Relaxed structures from a DFT study of an O vacancy near the interface of amorphous HfO2 on amorphous InGaZnO4

They can include metastable forms and reference structures, such as a clean host or a free molecule. Learned potentials proposed many of the starting structures, and made any amorphous part.

A reaction's end (Ga20H2Hf40In20O159Zn20), relaxed in r2SCAN:
261
Lattice="11 0 0 0 11 0 0 0 26.3517" pbc="T T T"
O 7.809 1.028 0.053
O 6.05 8.347 0.105
In 1.694 9.301 0.163
O 5.177 10.997 0.434
O 4.274 5.834 0.492
O 3.4 8.297 0.682
In 9.441 2.227 0.824
Ga 1.188 4.377 0.833
O 9.963 5.762 0.763
Zn 5.339 1.903 1.009
O 0.165 7.955 1.019
H 4.462 4.192 1.212
H 4.173 3.515 1.373
O 7.618 9.761 1.515
Zn 6.98 7.539 1.637
O 7.103 5.404 1.772
In 4.814 9.511 1.814
In 9.695 9.523 1.851
O 0.782 10.21 1.873
In 1.918 0.936 2
Ga 0.62 6.448 2.039
Zn 7.328 0.553 2.123
O 1.227 2.971 2.168
Ga 8.921 5.516 2.283
O 3.797 1.815 2.356
O 6.705 2.384 2.373
In 3.646 6.53 2.356
O 8.727 7.525 2.438
O 9.33 0.785 2.597
O 9.292 3.609 2.583
O 5.371 7.714 2.819
Zn 6.153 4.135 2.982
O 1.868 7.469 3.031
O 3.16 10.184 2.976
Zn 3.062 3.228 3.421
O 5.895 10.727 3.416
O 4.411 4.753 3.547
O 10.47 5.882 3.506
Ga 1.538 9.266 3.506
In 0.14 3.853 3.785
Zn 4.236 0.606 3.866
Zn 8.218 2.483 3.871
O 10.482 9.263 3.923
O 1.225 0.877 4.125
In 10.247 0.379 4.545
In 9.241 7.569 4.52
O 7.728 5.987 4.558
O 1.965 4.087 4.753
In 5.893 7.258 4.79
O 3.741 6.918 4.902
Ga 6.92 10.369 4.871
O 6.77 3.312 5.004
O 7.42 8.664 5.083
O 8.217 0.706 5.212
O 10.122 2.733 5.192
O 3.74 1.734 5.353
O 1.982 9.364 5.375
In 3.648 4.952 5.62
Ga 7.281 4.828 5.908
Zn 5.434 2.195 6.03
In 1.991 0.636 6.066
Ga 3.037 8.06 6.131
O 5.987 0.129 6.296
O 5.668 5.667 6.327
O 9.983 7.503 6.48
O 10.964 10.762 6.479
O 4.8 8.509 6.703
Zn 0.42 8.809 6.765
Ga 10.636 3.095 6.929
Ga 7.757 1.025 7.072
O 8.34 4.918 7.416
O 1.893 7.446 7.414
O 0.08 4.785 7.491
Ga 4.895 10.188 7.454
O 0.996 1.951 7.593
O 3.304 4.53 7.614
Ga 9.769 6.115 7.619
O 3.123 10.689 7.641
O 6.471 2.291 7.675
O 9.199 2.197 7.764
Zn 5.573 7.005 7.756
Zn 1.748 5.633 8.129
O 8.455 10.623 8.05
In 10.403 0.417 8.426
O 7.218 7.3 8.702
O 0.592 9.547 8.818
In 7.805 3.485 8.933
O 5.744 10.455 9.029
Zn 2.02 2.31 9.152
Ga 2.375 10.011 9.231
Ga 4.214 4.558 9.293
O 4.525 6.472 9.277
O 10.257 6.712 9.35
In 7.559 9.231 9.261
Zn 5.5 1.422 9.441
O 3.936 2.694 9.551
O 6.1 4.495 10.024
O 3.642 8.931 9.993
O 2.409 5.422 10.128
Ga 10.894 8.374 10.086
O 2.148 0.49 10.248
O 7.179 1.972 10.271
O 10.102 0.946 10.395
O 9.017 3.994 10.596
In 6.335 6.622 10.571
Ga 3.156 7.169 10.55
O 9.266 9.073 10.609
Ga 9.63 5.718 10.793
O 1.352 2.779 10.941
O 1.394 7.93 11.076
O 6.476 8.804 11.083
Ga 4.907 9.867 11.11
O 5.053 0.692 11.307
In 8.327 0.668 11.36
Zn 0.655 0.623 11.553
In 3.38 1.856 11.569
O 8.182 6.462 11.63
Zn 6.758 3.35 11.707
Ga 1.704 4.43 11.651
O 0 5.236 11.912
O 4.543 6.769 11.892
O 3.494 3.933 12.149
In 9.859 3.248 12.454
In 8.577 8.467 12.561
O 0.271 9.96 12.553
O 4.212 9.43 12.781
O 7.924 2.181 12.883
Ga 4.462 5.244 12.893
Ga 1.051 8.338 12.967
O 8.056 10.518 13.019
O 6.185 4.545 13.143
O 10.769 1.564 13.18
O 2.618 1.015 13.307
O 2.005 6.696 13.446
O 10.383 7.498 13.367
Zn 5.501 8.266 13.486
O 1.16 3.921 13.589
Zn 7.75 5.808 13.723
O 7.203 7.641 13.843
O 9.377 4.618 13.984
Zn 10.273 10.733 13.951
Hf 0.214 5.734 14.135
Zn 3.266 10.332 14.155
Hf 1.42 2.125 14.465
Hf 7.411 0.975 14.621
O 4.251 5.524 14.722
O 1.837 8.863 14.734
O 5.643 2.26 15.054
Hf 2.978 7.141 15.269
O 4.695 8.227 15.318
Hf 5.662 4.238 15.397
O 8.963 10.892 15.38
O 0.658 0.325 15.508
O 8.414 2.364 15.722
O 7.333 5.21 15.675
O 6.085 10.831 15.714
O 2.869 2.629 15.834
O 1.634 5.66 15.831
O 0.074 2.802 15.921
O 10.186 6.021 15.916
O 3.335 10.748 16.052
Hf 9.178 4.272 16.197
Hf 4.514 1.27 16.517
Hf 9.989 1.164 16.578
Hf 1.283 9.74 16.71
Hf 5.835 9.039 16.772
O 7.502 8.025 16.929
O 2.385 7.859 17.132
O 10.789 8.261 17.129
O 5.369 4.265 17.326
Hf 1.755 3.358 17.474
Hf 0.584 6.416 17.453
O 10.868 4.336 17.657
O 10.471 10.607 17.808
O 5.075 7.401 17.895
O 5.841 1.465 18.03
O 8.293 4.609 17.959
Hf 6.739 6.109 18.143
Hf 9.023 8.745 18.139
O 9.31 1.966 18.313
O 3.455 2.273 18.252
O 2.23 10.266 18.34
O 5.081 9.916 18.506
O 7.932 10.389 18.537
O 1.006 1.986 18.645
O 2.093 5.144 18.557
Hf 3.525 8.494 18.997
Hf 5.211 3.21 19.148
O 8.105 7.18 19.212
Hf 9.813 3.756 19.306
O 10.56 6.13 19.319
Hf 6.295 0.241 19.737
Hf 9.659 0.395 19.652
Hf 2.535 0.839 19.669
O 5.811 5.292 19.682
O 1.637 7.767 19.67
O 9.964 8.999 19.957
O 6.828 2.503 20.167
O 4.536 1.256 20.36
Hf 1.357 5.763 20.374
O 8.605 4.753 20.526
O 0.512 0.174 20.613
O 4.238 7.576 20.639
O 2.982 9.912 20.596
O 0.393 4.035 20.747
O 9.683 2.184 20.786
O 4.129 3.813 20.766
O 8.08 0.163 20.907
Hf 9.235 6.641 20.931
Hf 0.781 9.122 21.025
O 2.243 1.995 21.37
O 5.966 9.895 21.417
Hf 4.635 5.696 21.554
O 0.131 7.029 21.74
Hf 7.532 3.525 21.76
Hf 0.367 2.229 21.901
O 7.903 7.804 21.869
O 2.521 5.921 21.981
Hf 4.163 9.197 22.239
Hf 4.105 2.292 22.294
O 6.467 5.175 22.266
Hf 7.877 9.774 22.389
O 2.07 8.673 22.575
O 10.044 9.576 22.556
O 4.011 0.184 22.815
O 6.137 2.392 22.845
O 8.911 5.578 22.874
O 5.069 7.345 23.08
O 4.126 4.252 23.189
O 8.671 2.901 23.314
O 0.605 0.831 23.476
Hf 7.151 6.719 23.517
Hf 1.504 6.966 23.451
O 0.358 3.388 23.58
O 8.469 0.114 23.988
O 7.189 8.764 24.088
O 3.225 2.069 24.242
Hf 9.709 4.412 24.393
Hf 10.363 10.454 24.355
O 6.076 0.282 24.533
O 3.907 9.242 24.508
Hf 7.242 1.981 24.588
O 0.015 6.069 24.553
O 2.918 6.326 24.684
Hf 4.085 0.224 24.849
O 0.572 8.678 24.824
O 5.799 5.755 24.93
Hf 1.207 2.09 25.064
Hf 4.109 4.313 25.134
O 8.323 6.38 25.209
Hf 4.504 7.412 25.374
O 5.581 2.927 25.654
O 8.283 3.57 25.693
Hf 10.022 7.313 25.789
Hf 7.21 10.013 25.777
O 10.724 0.881 25.919
O 9.25 9.29 25.877
O 2.394 3.636 26
O 2.349 0.394 26.137
O 10.885 3.45 26.106
Zn 7.05 5 26.237

A reaction's end (Ga20H2Hf40In20O159Zn20), relaxed in r2SCAN:
261
Lattice="11 0 0 0 11 0 0 0 26.3517" pbc="T T T"
O 7.81 1.044 0.029
O 6.033 8.396 0.119
In 1.704 9.379 0.199
O 5.176 0.067 0.454
O 4.316 5.734 0.451
Ga 0.854 4.466 0.633
O 3.393 8.288 0.668
In 9.389 2.233 0.839
O 10.221 5.682 0.836
Zn 5.295 2.009 0.993
H 1.542 5.934 1.033
O 0.073 8.111 1.06
O 7.649 9.772 1.518
Zn 7.001 7.531 1.606
O 7.177 5.429 1.695
In 4.814 9.548 1.81
O 0.775 10.374 1.842
In 1.916 1.128 1.948
In 9.708 9.652 1.857
O 1.042 3.139 2.031
Zn 7.281 0.559 2.121
O 3.759 2.134 2.255
O 6.742 2.406 2.307
Ga 8.981 5.516 2.269
In 3.654 6.569 2.28
Ga 0.604 6.817 2.251
O 8.772 7.464 2.397
O 9.296 0.87 2.625
O 9.302 3.658 2.62
H 2.472 5.253 2.695
O 5.359 7.729 2.78
O 3.202 10.435 2.841
Zn 6.312 4.145 2.934
Zn 3.118 3.75 3.036
O 1.932 7.798 3.032
O 5.878 10.803 3.415
O 10.597 5.92 3.534
Ga 1.601 9.597 3.54
Zn 4.265 0.868 3.747
O 4.759 4.812 3.712
In 0.208 3.878 3.836
Zn 8.277 2.449 3.874
O 10.398 9.315 3.909
O 1.246 0.702 4.089
O 7.788 5.903 4.527
In 9.177 7.609 4.521
In 10.235 0.383 4.604
O 2.073 3.882 4.737
In 5.844 7.053 4.704
O 3.699 6.812 4.941
Ga 6.863 10.31 4.87
O 7.303 8.575 4.996
O 6.914 3.186 5.096
O 8.217 0.602 5.233
O 10.198 2.674 5.185
O 3.808 1.666 5.42
O 2.085 9.433 5.388
In 3.707 4.81 5.634
Ga 7.333 4.769 5.91
In 2.053 0.64 6.084
Zn 5.494 2.139 6.055
Ga 3.036 8.025 6.107
O 6.024 0.057 6.347
O 5.726 5.603 6.358
O 9.965 7.517 6.463
O 0.01 10.75 6.498
O 4.768 8.471 6.738
Zn 0.433 8.807 6.775
Ga 10.658 3.073 6.941
Ga 7.767 0.963 7.081
O 0.111 4.785 7.425
O 8.383 4.893 7.426
O 1.856 7.45 7.388
Ga 4.891 10.141 7.488
O 1.02 1.94 7.607
O 3.31 4.509 7.636
Ga 9.794 6.111 7.596
O 6.49 2.229 7.722
Zn 5.596 6.984 7.738
O 3.15 10.719 7.704
O 9.219 2.166 7.751
Zn 1.77 5.638 8.11
O 8.494 10.591 8.079
In 10.431 0.406 8.444
O 7.235 7.278 8.705
O 0.608 9.544 8.841
In 7.826 3.456 8.934
O 5.76 10.416 9.063
Zn 2.046 2.298 9.164
Ga 4.23 4.543 9.304
O 4.545 6.453 9.279
O 10.285 6.696 9.333
In 7.579 9.202 9.275
Ga 2.389 10.005 9.259
Zn 5.52 1.398 9.447
O 3.955 2.679 9.571
O 6.119 4.473 10.033
O 3.656 8.914 10.003
O 2.417 5.419 10.127
Ga 10.912 8.354 10.089
O 2.163 0.479 10.284
O 7.198 1.959 10.29
O 10.113 0.941 10.411
O 9.063 3.974 10.571
In 6.35 6.599 10.565
Ga 3.174 7.156 10.553
O 9.287 9.047 10.622
Ga 9.648 5.705 10.774
O 1.356 2.772 10.945
O 1.409 7.921 11.086
O 6.502 8.78 11.104
Ga 4.935 9.855 11.103
O 5.077 0.682 11.323
In 8.338 0.649 11.37
Zn 0.664 0.617 11.567
In 3.398 1.843 11.579
Ga 1.712 4.424 11.645
O 8.198 6.432 11.625
Zn 6.746 3.323 11.713
O 0.011 5.237 11.912
O 4.558 6.758 11.897
O 3.502 3.926 12.146
In 9.869 3.239 12.439
In 8.579 8.445 12.561
O 0.287 9.961 12.57
O 4.227 9.423 12.776
O 7.932 2.17 12.892
Ga 4.466 5.235 12.895
Ga 1.059 8.335 12.97
O 8.089 10.504 13.035
O 6.187 4.527 13.149
O 10.773 1.562 13.191
O 2.639 1.015 13.324
O 10.392 7.493 13.369
O 2.013 6.695 13.455
Zn 5.504 8.241 13.472
O 1.174 3.919 13.586
Zn 7.761 5.787 13.704
O 7.206 7.616 13.839
O 9.387 4.605 13.98
Zn 10.259 10.725 13.95
Hf 0.22 5.728 14.129
Zn 3.281 10.321 14.151
Hf 1.425 2.124 14.46
Hf 7.42 0.979 14.626
O 4.253 5.52 14.722
O 1.845 8.861 14.74
O 5.648 2.264 15.058
Hf 2.981 7.135 15.274
O 4.697 8.221 15.311
Hf 5.668 4.241 15.395
O 8.967 10.897 15.397
O 0.664 0.328 15.517
O 8.422 2.37 15.721
O 7.338 5.211 15.67
O 6.084 10.839 15.715
O 2.872 2.629 15.834
O 1.636 5.653 15.837
O 0.086 2.812 15.921
O 10.187 6.027 15.907
O 3.347 10.736 16.053
Hf 9.178 4.28 16.193
Hf 4.507 1.276 16.51
Hf 9.999 1.175 16.578
Hf 1.288 9.742 16.704
Hf 5.82 9.053 16.763
O 7.495 8.059 16.913
O 2.382 7.862 17.136
O 10.784 8.274 17.122
O 5.367 4.289 17.327
Hf 0.578 6.425 17.445
Hf 1.746 3.371 17.463
O 10.861 4.349 17.652
O 10.457 10.615 17.823
O 5.066 7.415 17.9
O 5.825 1.482 18.027
O 8.287 4.629 17.959
Hf 6.721 6.118 18.139
Hf 9.015 8.768 18.124
O 9.306 1.996 18.3
O 3.444 2.293 18.252
O 2.228 10.276 18.338
O 5.076 9.93 18.512
O 7.929 10.412 18.545
O 1.001 1.986 18.628
O 2.087 5.157 18.555
Hf 3.518 8.511 18.999
Hf 5.184 3.23 19.141
O 8.089 7.198 19.189
Hf 9.797 3.797 19.303
O 10.558 6.141 19.314
Hf 9.634 0.434 19.636
Hf 6.274 0.262 19.73
Hf 2.525 0.856 19.664
O 5.812 5.301 19.69
O 1.632 7.785 19.676
O 9.946 8.941 19.967
O 6.81 2.523 20.149
O 4.524 1.286 20.361
Hf 1.351 5.779 20.369
O 8.608 4.8 20.542
O 0.481 0.183 20.601
O 4.23 7.604 20.645
O 2.964 9.936 20.601
O 0.395 4.046 20.724
O 9.661 2.215 20.763
O 4.119 3.846 20.772
O 8.064 0.188 20.904
Hf 9.226 6.717 20.906
Hf 0.765 9.136 21.023
O 2.231 2.01 21.366
O 5.94 9.936 21.425
Hf 4.628 5.73 21.573
Hf 7.488 3.566 21.72
O 0.128 7.043 21.745
O 7.862 7.845 21.848
Hf 0.347 2.252 21.872
O 2.511 5.948 21.984
Hf 4.142 9.236 22.245
Hf 4.08 2.345 22.304
O 6.467 5.223 22.273
Hf 7.85 9.801 22.376
O 2.049 8.703 22.588
O 10.025 9.575 22.554
O 3.982 0.231 22.829
O 6.113 2.431 22.851
O 8.912 5.669 22.868
O 5.042 7.396 23.085
O 4.115 4.3 23.196
O 8.651 2.934 23.252
Hf 1.495 6.986 23.447
O 0.585 0.841 23.452
O 0.341 3.415 23.528
Hf 7.174 6.753 23.538
O 8.461 0.162 23.965
O 7.17 8.796 24.088
O 3.219 2.132 24.271
Hf 9.652 4.438 24.329
Hf 10.341 10.454 24.349
O 6.067 0.321 24.537
O 3.906 9.283 24.521
Hf 7.251 2.002 24.551
O 0.039 6.052 24.588
O 2.914 6.356 24.69
Hf 4.081 0.264 24.856
O 5.826 5.835 24.887
O 0.575 8.673 24.859
Hf 1.164 2.086 25.017
Hf 3.996 4.36 25.164
O 8.389 6.394 25.245
Hf 4.521 7.432 25.339
O 8.219 3.6 25.63
O 5.543 3.052 25.71
Hf 10.061 7.327 25.808
O 9.225 9.288 25.823
Hf 7.207 10.037 25.773
O 10.726 0.849 25.911
O 10.725 3.382 25.966
O 2.24 3.725 25.966
O 2.352 0.458 26.127
Zn 6.867 4.893 26.229

A reaction's end (Ga20H2Hf40In20O159Zn20), relaxed in r2SCAN:
261
Lattice="11 0 0 0 11 0 0 0 26.3517" pbc="T T T"
O 7.831 1.027 0.054
O 6.056 8.366 0.106
H 1.479 6.524 0.174
In 1.689 9.277 0.246
O 5.18 0.037 0.448
O 4.268 5.739 0.448
O 10.114 5.648 0.735
O 3.43 8.275 0.652
In 9.448 2.215 0.846
Ga 1.011 4.427 0.878
Zn 5.277 1.98 0.992
O 0.111 7.949 1.145
O 7.623 9.773 1.525
Zn 6.946 7.483 1.611
O 7.126 5.403 1.713
In 4.827 9.53 1.814
In 1.91 0.979 1.934
In 9.677 9.508 1.87
O 0.733 10.266 1.851
Zn 7.284 0.574 2.087
O 3.753 1.991 2.242
O 1.096 2.951 2.169
Ga 8.955 5.529 2.211
O 6.683 2.419 2.328
In 3.623 6.544 2.275
Ga 0.696 6.551 2.301
O 8.705 7.476 2.387
O 9.269 0.876 2.642
O 9.276 3.659 2.602
O 5.341 7.717 2.802
Zn 6.147 4.169 2.918
O 3.174 10.321 2.879
Zn 2.968 3.48 3.121
O 1.943 7.681 3.082
O 4.418 4.798 3.444
O 5.862 10.804 3.401
O 10.431 5.934 3.595
Ga 1.54 9.496 3.564
Zn 4.221 0.782 3.773
Zn 8.173 2.463 3.82
In 0.09 3.893 3.823
O 10.394 9.291 3.935
O 1.233 0.627 4.096
In 9.165 7.585 4.521
In 10.203 0.392 4.577
O 7.661 5.996 4.564
O 1.972 4.096 4.664
In 5.834 7.228 4.783
O 3.714 6.844 4.93
Ga 6.867 10.382 4.855
O 6.758 3.282 4.99
O 7.345 8.667 5.034
O 8.181 0.693 5.23
O 10.186 2.662 5.203
O 3.721 1.723 5.374
O 2.021 9.379 5.42
In 3.652 4.857 5.597
Ga 7.256 4.801 5.894
Zn 5.421 2.164 6.039
In 2.001 0.607 6.084
Ga 3.011 8.006 6.13
O 5.963 0.103 6.313
O 5.633 5.6 6.335
O 9.938 7.512 6.481
O 10.955 10.751 6.494
O 4.774 8.47 6.709
Zn 0.399 8.799 6.768
Ga 10.635 3.064 6.951
Ga 7.74 0.997 7.082
O 8.331 4.896 7.395
O 1.85 7.426 7.415
O 0.068 4.772 7.457
Ga 4.878 10.148 7.463
O 0.998 1.928 7.608
O 3.277 4.493 7.608
Ga 9.754 6.103 7.599
O 6.462 2.27 7.679
Zn 5.559 6.962 7.743
O 3.128 10.696 7.682
O 9.191 2.176 7.77
Zn 1.736 5.611 8.118
O 8.449 10.605 8.065
In 10.395 0.397 8.44
O 7.203 7.271 8.693
O 0.588 9.537 8.828
In 7.795 3.473 8.925
O 5.742 10.422 9.035
Zn 2.027 2.281 9.161
Ga 4.2 4.533 9.282
O 4.511 6.444 9.269
O 10.252 6.688 9.336
In 7.554 9.199 9.257
Ga 2.371 9.992 9.251
Zn 5.497 1.393 9.435
O 3.938 2.67 9.556
O 6.095 4.477 10.018
O 3.641 8.906 9.999
O 2.397 5.399 10.123
Ga 10.89 8.347 10.076
O 2.151 0.467 10.275
O 7.171 1.96 10.27
O 10.09 0.937 10.408
Ga 3.15 7.144 10.547
O 9.02 3.976 10.582
In 6.327 6.598 10.565
O 9.265 9.05 10.603
Ga 9.629 5.699 10.783
O 1.348 2.755 10.947
O 1.39 7.915 11.07
O 6.48 8.778 11.086
Ga 4.911 9.842 11.108
O 5.062 0.668 11.309
In 8.306 0.649 11.357
Zn 0.648 0.621 11.557
In 3.39 1.835 11.574
Ga 1.705 4.408 11.647
O 8.18 6.44 11.623
Zn 6.745 3.335 11.701
O 0 5.217 11.905
O 4.54 6.75 11.884
O 3.5 3.916 12.14
In 9.854 3.231 12.44
In 8.577 8.452 12.554
O 0.273 9.957 12.556
O 4.22 9.414 12.786
O 7.92 2.169 12.882
Ga 4.458 5.231 12.891
Ga 1.054 8.336 12.96
O 8.063 10.505 13.025
O 6.182 4.53 13.14
O 10.776 1.564 13.192
O 2.638 1.012 13.323
O 2.011 6.701 13.44
O 10.388 7.489 13.352
Zn 5.512 8.256 13.49
O 1.182 3.922 13.588
Zn 7.755 5.79 13.701
O 7.211 7.625 13.841
O 9.387 4.604 13.975
Zn 10.274 10.727 13.952
Hf 0.222 5.729 14.118
Zn 3.279 10.326 14.16
Hf 1.432 2.126 14.464
Hf 7.418 0.976 14.624
O 4.255 5.526 14.718
O 1.844 8.867 14.732
O 5.652 2.264 15.07
Hf 2.983 7.148 15.264
O 4.706 8.226 15.324
Hf 5.666 4.243 15.4
O 8.97 10.891 15.385
O 0.668 0.326 15.51
O 8.428 2.364 15.717
O 7.344 5.205 15.656
O 6.093 10.838 15.724
O 2.881 2.625 15.841
O 1.641 5.667 15.819
O 0.092 2.803 15.927
O 10.191 6.026 15.898
O 3.349 10.743 16.06
Hf 9.184 4.277 16.185
Hf 4.524 1.272 16.531
Hf 9.999 1.167 16.573
Hf 1.302 9.751 16.715
Hf 5.84 9.049 16.778
O 7.51 8.039 16.933
O 2.392 7.869 17.13
O 10.793 8.274 17.119
O 5.388 4.29 17.334
Hf 0.584 6.426 17.427
Hf 1.764 3.365 17.472
O 10.877 4.349 17.65
O 10.487 10.62 17.813
O 8.301 4.623 17.945
O 5.083 7.42 17.909
O 5.86 1.485 18.042
Hf 6.746 6.122 18.146
Hf 9.034 8.765 18.138
O 9.32 1.974 18.309
O 3.47 2.286 18.26
O 2.242 10.289 18.351
O 2.105 5.157 18.538
O 5.096 9.939 18.515
O 7.946 10.408 18.543
O 1.018 2.011 18.665
Hf 3.539 8.517 19.006
Hf 5.23 3.227 19.157
O 8.116 7.2 19.214
Hf 9.824 3.758 19.294
O 10.575 6.16 19.3
Hf 6.312 0.264 19.746
Hf 9.677 0.409 19.656
Hf 2.552 0.863 19.688
O 5.821 5.317 19.689
O 1.657 7.793 19.679
O 9.978 9.03 19.957
O 6.844 2.526 20.189
Hf 1.368 5.776 20.343
O 4.555 1.279 20.375
O 8.608 4.764 20.495
O 0.53 0.197 20.622
O 2.998 9.94 20.608
O 0.395 4.06 20.742
O 4.256 7.611 20.651
O 9.7 2.2 20.783
O 4.149 3.83 20.77
O 8.101 0.173 20.918
Hf 9.247 6.644 20.911
Hf 0.793 9.149 21.023
O 2.259 2.024 21.394
O 5.986 9.92 21.439
Hf 4.656 5.717 21.562
O 0.141 7.043 21.724
Hf 7.569 3.555 21.776
Hf 0.377 2.255 21.912
O 2.534 5.935 21.946
O 7.946 7.814 21.879
Hf 4.189 9.226 22.244
Hf 4.125 2.334 22.316
O 6.486 5.195 22.267
Hf 7.907 9.778 22.395
O 2.073 8.7 22.585
O 10.077 9.586 22.572
O 4.005 0.228 22.838
O 8.91 5.536 22.843
O 6.165 2.43 22.88
O 5.103 7.37 23.073
O 4.139 4.276 23.186
O 8.72 2.885 23.311
Hf 1.509 6.973 23.392
O 0.62 0.848 23.488
Hf 7.202 6.716 23.534
O 0.393 3.412 23.586
O 8.494 0.119 24.005
O 7.21 8.771 24.095
O 3.273 2.138 24.321
Hf 9.708 4.432 24.403
Hf 10.396 10.45 24.38
O 0.025 6.08 24.492
O 3.965 9.252 24.487
O 6.09 0.309 24.552
Hf 7.297 1.972 24.578
O 2.988 6.327 24.585
Hf 4.096 0.23 24.866
O 5.848 5.796 24.913
O 0.604 8.669 24.879
Hf 1.208 2.109 25.071
Hf 4.039 4.326 25.158
O 8.414 6.373 25.198
Hf 4.566 7.419 25.323
O 5.597 3.056 25.739
O 8.283 3.561 25.682
Hf 10.093 7.294 25.821
Hf 7.237 10.015 25.781
O 10.742 0.874 25.928
O 9.269 9.268 25.882
H 1.964 6.418 25.959
O 2.353 0.382 26.126
O 10.85 3.411 26.081
O 2.322 3.718 26.07
Zn 6.899 4.83 26.24
